Relaxed structures: SrYF5

In SrYF5, every Y atom was replaced by La or Lu. Each began in the structure of SrYF5, and the atoms and the lattice relaxed within its symmetry.

SrYF5 (C2/c), relaxed in PBEsol (VASP):
{"group": "C2/c", "cell": {"a": 4.266, "b": 15.592, "c": 5.658, "beta": 93.29}, "sites": [["F", "4e", 0, 0.1239, 0.25], ["F", "8f", 0.0084, 0.3106, 0.5013], ["F", "8f", 0.235, 0.4614, 0.1028], ["Sr", "4e", 0, 0.1766, 0.75], ["Y", "4e", 0, 0.4241, 0.75]]}

SrLaF5 (C2/c), unstable to distortion according to a learned potential, relaxed in PBEsol (VASP):
{"group": "C2/c", "cell": {"a": 4.375, "b": 16.191, "c": 5.874, "beta": 93.01}, "sites": [["F", "4e", 0, 0.1325, 0.25], ["F", "8f", 0.006, 0.3061, 0.4933], ["F", "8f", 0.2432, 0.456, 0.1113], ["La", "4e", 0, 0.4227, 0.75], ["Sr", "4e", 0, 0.1817, 0.75]]}

SrLaF5 (C2/c), unstable to distortion according to a learned potential, relaxed in HSE06 (VASP):
{"group": "C2/c", "cell": {"a": 4.417, "b": 16.345, "c": 5.955, "beta": 93.4}, "sites": [["F", "4e", 0, 0.13, 0.25], ["F", "8f", 0.0047, 0.3064, 0.4958], ["F", "8f", 0.2398, 0.456, 0.1106], ["La", "4e", 0, 0.423, 0.75], ["Sr", "4e", 0, 0.1817, 0.75]]}

SrLuF5 (C2/c), relaxed in PBEsol (VASP):
{"group": "C2/c", "cell": {"a": 4.243, "b": 15.462, "c": 5.61, "beta": 93.24}, "sites": [["F", "4e", 0, 0.1227, 0.25], ["F", "8f", 0.009, 0.3116, 0.5026], ["F", "8f", 0.2343, 0.4627, 0.1009], ["Lu", "4e", 0, 0.4243, 0.75], ["Sr", "4e", 0, 0.1755, 0.75]]}

SrLuF5 (C2/c), relaxed in HSE06 (VASP):
{"group": "C2/c", "cell": {"a": 4.274, "b": 15.619, "c": 5.683, "beta": 93.42}, "sites": [["F", "4e", 0, 0.1212, 0.25], ["F", "8f", 0.0085, 0.312, 0.5044], ["F", "8f", 0.2313, 0.4623, 0.1008], ["Lu", "4e", 0, 0.4247, 0.75], ["Sr", "4e", 0, 0.1757, 0.75]]}

SrLaF5 (C2/c), held on the lattice of SrYF5, relaxed in r2SCAN (VASP):
{"group": "C2/c", "cell": {"a": 4.288, "b": 15.659, "c": 5.673, "beta": 93.12}, "sites": [["F", "4e", 0, 0.1412, 0.25], ["F", "8f", 0.0077, 0.3049, 0.4836], ["F", "8f", 0.2434, 0.0433, 0.8848], ["La", "4e", 0, 0.4206, 0.75], ["Sr", "4e", 0, 0.1815, 0.75]]}

SrLaF5 (C2/c), held on the lattice of SrYF5, relaxed in PBEsol (VASP):
{"group": "C2/c", "cell": {"a": 4.266, "b": 15.592, "c": 5.658, "beta": 93.29}, "sites": [["F", "4e", 0, 0.1404, 0.25], ["F", "8f", 0.0077, 0.3049, 0.4843], ["F", "8f", 0.2444, 0.0434, 0.8849], ["La", "4e", 0, 0.4209, 0.75], ["Sr", "4e", 0, 0.1815, 0.75]]}
